Relaxed surfaces of Al3Li (P63/mmc)

Miller indices refer to the conventional cell with roughly a = 5.7 Å, c = 4.6 Å. A slab's termination, or an adsorbate's site, needn't be the most stable one. Unless it was free, the lattice is the bulk crystal's, which may come from another functional.

A (10-10) slab (18 Al and 6 Li atoms), relaxed in r2SCAN:
24
Lattice="4.6559 0 0 0 5.6354 0 0 0 27.0744" pbc="T T F"
Li 3.492 0 6.885
Al 3.492 2.818 7.125
Al 1.164 1.413 7.775
Al 1.164 4.223 7.775
Al 3.492 1.41 9.475
Al 3.492 4.225 9.475
Al 1.164 2.818 10.214
Li 1.164 0 10.287
Al 3.492 0 11.93
Li 3.492 2.818 11.884
Al 1.164 1.414 12.741
Al 1.164 4.221 12.741
Al 3.492 1.414 14.333
Al 3.492 4.221 14.333
Al 1.164 0 15.145
Li 1.164 2.818 15.191
Li 3.492 0 16.787
Al 3.492 2.818 16.86
Al 1.164 1.41 17.599
Al 1.164 4.225 17.599
Al 3.492 1.413 19.299
Al 3.492 4.223 19.299
Al 1.164 2.818 19.949
Li 1.164 0 20.189

A (20-21) slab (30 Al and 10 Li atoms), relaxed in r2SCAN:
40
Lattice="5.6354 0 0 2.8177 10.5133 0 0 0 23.0705" pbc="T T F"
Li 2.813 0.182 6.722
Li 2.81 8.086 7.027
Al 5.634 0.487 7.053
Al 4.192 5.486 7.087
Al 7.068 5.484 7.087
Al 1.437 2.754 7.419
Al 4.192 2.757 7.419
Al 5.628 7.828 7.403
Al 4.225 9.686 9.078
Al 7.035 9.688 9.078
Al 5.633 4.408 9.231
Li 2.815 4.395 9.318
Al 4.204 6.838 9.539
Al 7.062 6.838 9.535
Al 2.813 1.596 9.561
Li 5.633 1.643 9.618
Li 2.814 8.519 11.317
Al 5.63 8.503 11.252
Al 1.413 3.278 11.413
Al 4.228 3.28 11.413
Al 1.407 0.436 11.658
Al 4.223 0.439 11.657
Al 2.823 5.727 11.818
Li 5.639 5.711 11.753
Al 2.822 2.121 13.509
Li 5.637 2.074 13.452
Al 4.249 7.392 13.532
Al 7.026 7.392 13.536
Al 2.821 9.822 13.839
Li 5.638 9.835 13.752
Al 1.418 4.542 13.992
Al 4.228 4.544 13.992
Al 1.443 0.96 15.651
Al 4.198 0.963 15.652
Al 2.825 6.402 15.668
Al 5.637 3.229 16.018
Li 5.643 6.144 16.044
Al 4.261 8.744 15.983
Al 7.021 8.746 15.984
Li 2.823 3.535 16.349

A (0001) slab (18 Al and 6 Li atoms), relaxed in r2SCAN:
24
Lattice="5.6354 0 0 -2.8177 4.8804 0 0 0 25.6999" pbc="T T F"
Li 0 3.254 6.866
Al 1.416 0.818 7.11
Al 4.219 0.818 7.11
Al 2.818 3.245 7.11
Al 0 1.642 9.367
Li 2.818 1.627 9.434
Al -1.396 4.06 9.367
Al 1.396 4.06 9.367
Al 1.398 0.807 11.686
Al 4.237 0.807 11.686
Li 0 3.254 11.689
Al 2.818 3.266 11.686
Al 0 1.614 14.014
Li 2.818 1.627 14.011
Al -1.42 4.073 14.014
Al 1.42 4.073 14.014
Al 1.422 0.821 16.332
Al 4.214 0.821 16.332
Al 2.818 3.239 16.332
Li 0 3.254 16.265
Al 0 1.635 18.59
Al -1.402 4.063 18.59
Al 1.402 4.063 18.59
Li 2.818 1.627 18.834

A (10-11) slab (24 Al and 8 Li atoms), relaxed in r2SCAN:
32
Lattice="5.6354 0 0 2.8177 6.7451 0 0 0 26.9776" pbc="T T F"
Li 5.635 6.424 6.875
Al 2.818 6.506 7.196
Al 1.422 1.863 8.222
Al 4.214 1.863 8.222
Al 4.237 4.624 8.666
Al 7.034 4.624 8.666
Al 2.818 0.065 9.862
Li 5.635 0.064 9.956
Al 5.635 2.865 10.427
Li 2.818 2.877 10.452
Al 4.234 5.042 11.516
Al 7.036 5.042 11.516
Al 1.42 1.083 12.101
Al 4.215 1.083 12.101
Al 2.818 3.294 13.245
Li 5.635 3.275 13.211
Al 5.635 6.03 13.732
Li 2.818 6.05 13.767
Al 1.42 1.496 14.877
Al 4.215 1.496 14.877
Al 4.219 4.282 15.462
Al 7.052 4.282 15.462
Li 5.635 6.447 16.526
Al 2.818 6.459 16.55
Li 5.635 2.516 17.022
Al 2.818 2.514 17.115
Al 4.216 4.7 18.312
Al 7.055 4.7 18.312
Al 1.422 0.716 18.756
Al 4.214 0.716 18.756
Al 5.635 2.819 19.781
Li 2.818 2.9 20.103

A (30-31) slab (42 Al and 14 Li atoms), relaxed in r2SCAN:
56
Lattice="5.6354 0 0 2.8177 14.7959 0 0 0 24.0424" pbc="T T F"
Li 5.635 2.252 6.896
Al 2.815 2.149 7.171
Al 4.203 14.589 7.153
Al 7.068 14.591 7.158
Li 2.813 9.317 7.49
Al 5.628 9.651 7.774
Al 4.198 11.937 7.819
Al 7.067 11.936 7.823
Li 5.634 6.741 8.128
Al 1.398 4.15 8.495
Al 4.237 4.155 8.493
Al 2.818 6.544 8.525
Al 1.4 1.41 9.434
Al 4.236 1.412 9.436
Al 5.633 13.792 9.419
Li 2.818 13.782 9.503
Al 4.222 8.585 9.933
Al 7.046 8.584 9.934
Al 2.82 11.042 10.074
Li 5.635 11.117 10.143
Al 2.819 3.369 10.808
Al 1.398 5.834 10.757
Al 4.239 5.839 10.754
Li 5.635 3.363 10.941
Al 4.223 12.952 11.723
Al 7.05 12.953 11.722
Li 2.819 0.631 11.75
Al 5.636 0.63 11.799
Al 2.817 7.727 12.243
Li 5.634 7.725 12.292
Al 4.221 10.2 12.321
Al 7.047 10.2 12.32
Li 2.818 4.994 13.101
Al 5.634 4.988 13.235
Al 1.42 2.522 13.285
Al 4.214 2.518 13.288
Li 5.636 12.036 13.899
Al 2.815 12.111 13.969
Al 4.225 14.568 14.108
Al 7.049 14.568 14.109
Li 2.818 9.371 14.539
Al 1.418 6.947 14.608
Al 4.217 6.944 14.606
Al 5.638 9.361 14.624
Al 5.635 1.812 15.517
Al 1.419 4.207 15.547
Al 4.216 4.201 15.549
Li 2.819 1.616 15.914
Al 4.204 11.217 16.219
Al 7.073 11.215 16.224
Al 5.643 13.502 16.268
Li 2.822 13.836 16.553
Al 5.638 6.208 16.871
Al 4.203 8.562 16.885
Al 7.068 8.563 16.889
Li 2.818 6.105 17.147

A (30-32) slab (48 Al and 16 Li atoms), relaxed in r2SCAN:
64
Lattice="5.6354 0 0 0 17.0403 0 0 0 24.7323" pbc="T T F"
Li 2.818 0.087 6.872
Al 0 0.206 7.179
Al 1.426 2.431 7.82
Al 4.209 2.431 7.82
Al 1.432 5.154 7.761
Al 4.204 5.154 7.761
Li 2.818 7.739 8.021
Li 0 10.413 8.033
Al 0 7.457 8.353
Al 2.818 10.676 8.38
Al 1.38 12.907 9.008
Al 4.255 12.907 9.008
Al 1.416 15.72 8.974
Al 4.219 15.72 8.974
Al 2.818 1.016 9.792
Al 0 3.847 9.801
Li 0 1.037 9.868
Li 2.818 3.837 9.88
Al 1.4 9.105 10.227
Al 4.236 9.105 10.227
Al 1.425 6.216 10.344
Al 4.21 6.216 10.344
Al 0 11.482 10.995
Li 0 14.308 11.037
Al 2.818 14.294 10.992
Li 2.818 11.507 11.054
Al 1.423 16.616 11.717
Al 4.213 16.616 11.717
Al 1.415 2.435 11.817
Al 4.221 2.435 11.817
Al 0 7.648 12.223
Li 2.818 7.651 12.307
Li 0 4.819 12.426
Al 2.818 4.822 12.509
Al 1.403 10.036 12.916
Al 4.232 10.036 12.916
Al 1.395 12.895 13.015
Al 4.24 12.895 13.015
Li 0 0.963 13.678
Al 2.818 0.988 13.737
Al 0 15.216 13.74
Li 2.818 15.203 13.696
Al 1.393 6.254 14.388
Al 4.243 6.254 14.388
Al 1.418 3.366 14.505
Al 4.218 3.366 14.505
Li 0 8.633 14.852
Al 2.818 8.624 14.932
Li 2.818 11.433 14.864
Al 0 11.454 14.94
Al 1.438 16.604 15.725
Al 4.198 16.604 15.725
Al 1.401 13.791 15.759
Al 4.234 13.791 15.759
Al 0 1.795 16.352
Al 2.818 5.013 16.38
Li 2.818 2.057 16.699
Li 0 4.731 16.711
Al 1.391 10.039 16.913
Al 4.244 10.039 16.913
Al 1.386 7.317 16.971
Al 4.25 7.317 16.971
Al 2.818 12.264 17.553
Li 0 12.383 17.86

A (30-32) slab (48 Al and 16 Li atoms), relaxed in r2SCAN:
64
Lattice="5.6354 0 0 0 17.0403 0 0 0 24.7255" pbc="T T F"
Al 1.379 15.821 7.11
Al 4.256 15.821 7.11
Li 0 1.347 7.294
Li 2.818 3.9 7.371
Al 2.818 1.009 7.678
Al 0 4.132 7.728
Al 1.439 6.301 8.411
Al 4.197 6.301 8.411
Al 1.437 9.012 8.462
Al 4.198 9.012 8.462
Li 2.818 11.48 8.864
Li 0 14.105 8.893
Al 2.818 14.409 8.997
Al 0 11.267 9.098
Al 1.414 2.547 9.566
Al 4.222 2.547 9.566
Al 1.38 16.687 9.668
Al 4.256 16.687 9.668
Li 0 4.896 10.439
Al 2.818 4.85 10.37
Al 0 7.662 10.443
Li 2.818 7.634 10.523
Al 1.419 12.866 11
Al 4.217 12.866 11
Al 1.412 10.014 11.099
Al 4.224 10.014 11.099
Al 2.818 1.061 11.542
Li 0 1.059 11.61
Al 0 15.215 11.703
Li 2.818 15.265 11.689
Al 1.424 3.415 12.268
Al 4.212 3.415 12.268
Al 1.424 6.259 12.457
Al 4.212 6.259 12.457
Li 2.818 11.45 13.036
Al 0 11.5 13.023
Li 0 8.616 13.116
Al 2.818 8.613 13.183
Al 1.412 16.701 13.626
Al 4.224 16.701 13.626
Al 1.419 13.849 13.726
Al 4.217 13.849 13.726
Li 2.818 2.041 14.203
Al 0 2.013 14.282
Li 0 4.779 14.286
Al 2.818 4.824 14.356
Al 1.38 10.028 15.057
Al 4.256 10.028 15.057
Al 1.414 7.128 15.16
Al 4.222 7.128 15.16
Al 0 15.448 15.627
Al 2.818 12.307 15.728
Li 0 12.61 15.833
Li 2.818 15.235 15.862
Al 1.437 0.662 16.264
Al 4.198 0.662 16.264
Al 1.439 3.374 16.315
Al 4.197 3.374 16.315
Al 0 5.543 16.997
Al 2.818 8.666 17.048
Li 2.818 5.775 17.354
Li 0 8.328 17.431
Al 1.379 10.894 17.615
Al 4.256 10.894 17.615

A (30-32) slab (48 Al and 16 Li atoms), relaxed in r2SCAN with the first 24 atoms held:
64
Lattice="5.6354 0 0 0 17.0403 0 0 0 24.0645" pbc="T T F"
Al 0 11.425 10.367
Li 2.818 11.427 10.365
Li 0 14.267 10.365
Al 2.818 14.269 10.363
Al 1.411 2.44 11.033
Al 4.224 2.44 11.033
Al 1.411 16.642 11.03
Al 4.224 16.642 11.03
Li 0 4.815 11.698
Al 2.818 4.813 11.701
Al 0 7.657 11.696
Li 2.818 7.655 11.698
Al 1.406 10.03 12.364
Al 4.229 10.03 12.364
Al 1.406 12.869 12.366
Al 4.229 12.869 12.366
Li 0 1.043 13.032
Al 2.818 1.045 13.029
Al 0 15.242 13.034
Li 2.818 15.243 13.032
Al 1.411 3.418 13.697
Al 4.224 3.418 13.697
Al 1.411 6.257 13.7
Al 4.224 6.257 13.7
Al 1.374 2.574 7.067
Al 4.262 2.574 7.067
Al 1.448 5.271 7.088
Al 4.188 5.271 7.088
Li 2.818 7.79 7.336
Li 0 10.394 7.371
Al 0 7.519 7.684
Al 2.818 10.633 7.734
Al 1.381 12.846 8.362
Al 4.254 12.846 8.362
Al 1.41 15.624 8.37
Al 4.225 15.624 8.37
Li 0 0.976 8.929
Al 2.818 0.963 8.905
Al 0 3.896 9.095
Li 2.818 3.881 9.135
Al 1.398 9.093 9.62
Al 4.237 9.093 9.62
Al 1.418 6.275 9.701
Al 4.217 6.275 9.701
Li 0 8.628 14.282
Al 0 11.42 14.336
Li 2.818 11.421 14.281
Al 2.818 8.617 14.358
Al 1.408 13.749 15.048
Al 4.228 13.749 15.048
Al 1.423 16.675 15.072
Al 4.212 16.675 15.072
Al 0 1.933 15.612
Al 2.818 4.986 15.68
Li 2.818 2.128 15.94
Li 0 4.754 15.97
Al 1.387 7.276 16.332
Al 4.249 7.276 16.332
Al 1.381 10.026 16.332
Al 4.254 10.026 16.332
Al 2.818 12.233 16.949
Al 0 15.217 16.886
Li 2.818 15.112 17.21
Li 0 12.422 17.319

A (10-12) slab (30 Al and 10 Li atoms), relaxed in r2SCAN:
40
Lattice="5.6354 0 0 0 10.8144 0 0 0 23.8666" pbc="T T F"
Al 1.398 0.91 7.207
Al 4.238 0.91 7.207
Li 0 5.48 7.18
Al 2.818 5.42 7.513
Li 0 9.389 7.947
Al 2.818 9.524 8.211
Al 1.408 3.301 8.452
Al 4.227 3.301 8.452
Al 1.412 7.219 9.031
Al 4.224 7.219 9.031
Al 0 1.076 9.599
Li 2.818 1.096 9.652
Al 0 4.989 10.164
Li 2.818 4.988 10.248
Al 1.407 9.671 10.56
Al 4.228 9.671 10.56
Al 1.402 2.786 11.277
Al 4.233 2.786 11.277
Li 0 7.437 11.513
Al 2.818 7.451 11.485
Li 0 0.582 12.354
Al 2.818 0.567 12.382
Al 1.402 5.232 12.59
Al 4.233 5.232 12.59
Al 1.407 9.162 13.307
Al 4.228 9.162 13.307
Li 2.818 3.03 13.618
Al 0 3.029 13.702
Li 2.818 6.922 14.214
Al 0 6.942 14.267
Al 1.412 0.799 14.836
Al 4.224 0.799 14.836
Al 1.408 4.717 15.415
Al 4.227 4.717 15.415
Al 2.818 9.309 15.655
Li 0 9.444 15.92
Al 2.818 2.598 16.354
Li 0 2.538 16.687
Al 1.398 7.109 16.66
Al 4.238 7.109 16.66

A (31-40) slab (48 Al and 16 Li atoms), relaxed in r2SCAN:
64
Lattice="4.6559 0 0 0 20.3187 0 0 0 26.688" pbc="T T F"
Al 3.492 16.855 7.173
Al 1.164 15.481 7.54
Li 3.492 19.606 7.686
Al 1.164 18.084 8.278
Al 3.492 1.924 8.546
Al 1.164 0.431 8.91
Li 3.492 4.696 8.851
Al 3.492 14.956 9.091
Li 1.164 13.337 9.367
Al 1.164 3.129 9.488
Al 3.492 7.362 9.705
Al 3.492 17.644 9.862
Al 1.164 5.855 10.065
Li 3.492 10.168 10.108
Al 1.164 16.142 10.246
Al 3.492 0.052 10.582
Al 1.164 8.563 10.688
Al 3.492 12.928 10.985
Al 3.492 2.761 11.145
Li 1.164 18.819 11.058
Al 1.164 11.304 11.372
Al 1.164 1.23 11.611
Al 3.492 5.47 11.708
Li 3.492 15.721 11.834
Al 1.164 14.094 12.158
Li 1.164 3.919 12.281
Al 3.492 8.177 12.309
Al 3.492 18.435 12.639
Al 1.164 6.636 12.769
Al 3.492 10.9 12.918
Al 1.164 16.835 13.028
Li 3.492 0.852 13.239
Li 1.164 9.307 13.449
Al 3.492 13.643 13.66
Al 1.164 19.578 13.77
Al 3.492 3.523 13.919
Al 1.164 12.043 14.049
Al 1.164 1.983 14.379
Li 3.492 6.24 14.407
Al 3.492 16.384 14.53
Li 1.164 14.757 14.854
Al 1.164 4.689 14.98
Al 3.492 8.929 15.077
Al 3.492 19.174 15.316
Al 1.164 7.398 15.543
Li 3.492 11.659 15.63
Al 1.164 17.55 15.703
Al 3.492 1.597 16
Al 1.164 10.107 16.106
Al 3.492 14.336 16.442
Al 3.492 4.304 16.623
Li 1.164 20.31 16.58
Al 1.164 12.834 16.826
Al 1.164 2.797 16.983
Al 3.492 7.031 17.2
Li 3.492 17.141 17.321
Al 1.164 15.522 17.597
Li 1.164 5.463 17.837
Al 3.492 9.728 17.778
Al 1.164 8.235 18.142
Al 3.492 12.394 18.41
Li 1.164 10.872 19.002
Al 3.492 14.997 19.148
Al 1.164 13.623 19.515

A (10-13) slab (42 Al and 14 Li atoms), relaxed in r2SCAN:
56
Lattice="5.6354 0 0 2.8177 15.3637 0 0 0 24.1656" pbc="T T F"
Al 4.211 11.848 7.28
Al 7.06 11.848 7.28
Li 2.818 2.641 7.377
Al 5.635 2.429 7.58
Li 2.818 9.474 7.743
Al 5.635 9.568 7.975
Al 1.426 0.264 8.34
Al 4.209 0.264 8.34
Al 1.397 7.265 8.601
Al 4.239 7.265 8.601
Li 5.635 4.855 8.898
Al 5.635 13.392 8.997
Li 2.818 13.365 9.1
Al 2.818 4.941 9.221
Al 1.432 2.564 9.934
Al 4.203 2.564 9.934
Al 4.212 10.994 9.888
Al 7.059 10.994 9.888
Al 2.818 8.672 10.571
Al 5.635 0.202 10.738
Li 5.635 8.676 10.65
Li 2.818 0.222 10.767
Al 1.408 6.32 11.178
Al 4.227 6.32 11.178
Al 4.237 13.252 11.536
Al 7.033 13.252 11.536
Al 5.635 4.01 11.827
Li 2.818 4.019 11.884
Li 2.818 10.927 12.282
Al 5.635 10.936 12.339
Al 1.398 1.694 12.629
Al 4.237 1.694 12.629
Al 4.227 8.625 12.987
Al 7.044 8.625 12.987
Li 2.818 14.724 13.399
Al 5.635 14.744 13.428
Li 5.635 6.269 13.515
Al 2.818 6.274 13.595
Al 4.203 12.382 14.232
Al 7.068 12.382 14.232
Al 1.423 3.951 14.277
Al 4.212 3.951 14.277
Al 2.818 10.005 14.945
Li 2.818 1.58 15.066
Al 5.635 1.554 15.169
Li 5.635 10.09 15.267
Al 4.239 7.681 15.564
Al 7.032 7.681 15.564
Al 4.209 14.682 15.825
Al 7.061 14.682 15.825
Al 5.635 5.377 16.191
Li 2.818 5.472 16.423
Al 5.635 12.517 16.586
Li 2.818 12.304 16.789
Al 1.425 3.098 16.886
Al 4.211 3.098 16.886

A (10-13) slab (42 Al and 14 Li atoms), relaxed in r2SCAN with the first 24 atoms held:
56
Lattice="5.6354 0 0 2.8177 15.3637 0 0 0 23.9204" pbc="T T F"
Al 1.411 6.346 9.988
Al 4.224 6.346 9.988
Al 4.229 13.25 10.235
Al 7.042 13.25 10.235
Li 2.818 4.02 10.728
Al 5.635 4.017 10.729
Li 2.818 10.926 10.974
Al 5.635 10.929 10.974
Al 1.406 1.695 11.467
Al 4.229 1.695 11.467
Al 4.224 8.599 11.714
Al 7.047 8.599 11.714
Li 2.818 14.732 12.207
Al 5.635 14.73 12.208
Al 2.818 6.278 12.453
Li 5.635 6.275 12.453
Al 4.229 12.408 12.946
Al 7.042 12.408 12.946
Al 1.406 3.949 13.193
Al 4.229 3.949 13.193
Al 2.818 10.079 13.687
Li 5.635 10.081 13.686
Li 2.818 1.624 13.932
Al 5.635 1.627 13.932
Al 1.4 0.36 7.179
Al 4.236 0.36 7.179
Al 1.391 7.193 7.411
Al 4.245 7.193 7.411
Li 2.818 13.306 7.577
Li 5.635 4.784 7.805
Al 5.635 13.398 7.862
Al 2.818 4.902 8.076
Al 4.227 11.065 8.521
Al 7.043 11.065 8.521
Al 1.417 2.573 8.758
Al 4.219 2.573 8.758
Al 2.818 8.764 9.125
Li 5.635 8.755 9.242
Al 5.635 0.2 9.571
Li 2.818 0.254 9.609
Al 4.255 7.731 14.405
Al 7.016 7.731 14.405
Al 4.234 14.66 14.73
Al 7.036 14.66 14.73
Al 5.635 5.353 15.134
Li 2.818 5.448 15.38
Al 5.635 12.308 15.364
Li 2.818 12.412 15.607
Al 1.406 3.049 15.825
Al 4.23 3.049 15.825
Al 4.258 10.032 16.058
Al 7.013 10.032 16.058
Al 2.818 0.826 16.569
Al 2.818 7.839 16.749
Li 5.635 0.728 16.83
Li 5.635 7.659 16.97
